Relaxed surfaces of C5Zr4Nb2As (P63/mmc)

Miller indices refer to the conventional cell with roughly a = 3.3 Å, c = 33.9 Å. A slab's termination, or an adsorbate's site, needn't be the most stable one. Unless it was free, the lattice is the bulk crystal's, which may come from another functional.

A (0001) slab with As beyond the crystal's formula (As3C10Nb4Zr8), relaxed in r2SCAN:
25
Lattice="3.3167 0 0 -1.6583 2.8723 0 0 0 48.9253" pbc="T T F"
As 0 0 7.391
Nb 1.658 0.957 9.342
C 0 1.915 10.479
Zr 0 0 11.932
C 1.658 0.957 13.243
Zr 0 1.915 14.642
C 0 0 15.975
Zr 1.658 0.957 17.36
C 0 1.915 18.705
Zr 0 0 20.054
C 1.658 0.957 21.472
Nb 0 1.915 22.603
As 0 0 24.463
Nb 0 1.915 26.322
C 1.658 0.957 27.453
Zr 0 0 28.872
C 0 1.915 30.22
Zr 1.658 0.957 31.565
C 0 0 32.95
Zr 0 1.915 34.283
C 1.658 0.957 35.682
Zr 0 0 36.994
C 0 1.915 38.447
Nb 1.658 0.957 39.583
As 0 0 41.535
